Relaxed crystal structures

Dy2Nb3Si4 (P21/c), relaxed in r2SCAN:
{"group": "P2_1/c", "cell": {"a": 7.034, "b": 7.048, "c": 6.883, "beta": 108.76}, "sites": [["Dy", "4e", 0.3114, 0.1702, 0.4338], ["Nb", "2a", 0, 0, 0], ["Nb", "4e", 0.2434, 0.677, 0.2523], ["Si", "4e", 0.0057, 0.1246, 0.6274], ["Si", "4e", 0.4169, 0.5367, 0.6314]]}

Dy2Nb3Si4 (Pnma), relaxed in r2SCAN:
{"group": "Pnma", "cell": {"a": 6.858, "b": 13.365, "c": 7.074}, "sites": [["Dy", "8d", 1.0048, 0.0967, 0.1717], ["Nb", "8d", 0.3369, 0.8738, 0.1766], ["Nb", "4c", 0.3385, 0.25, -0.0091], ["Si", "4c", 0.2053, 0.25, 0.3761], ["Si", "4c", 0.9595, 0.25, 0.8777], ["Si", "8d", 0.1613, 0.9592, 0.4635]]}
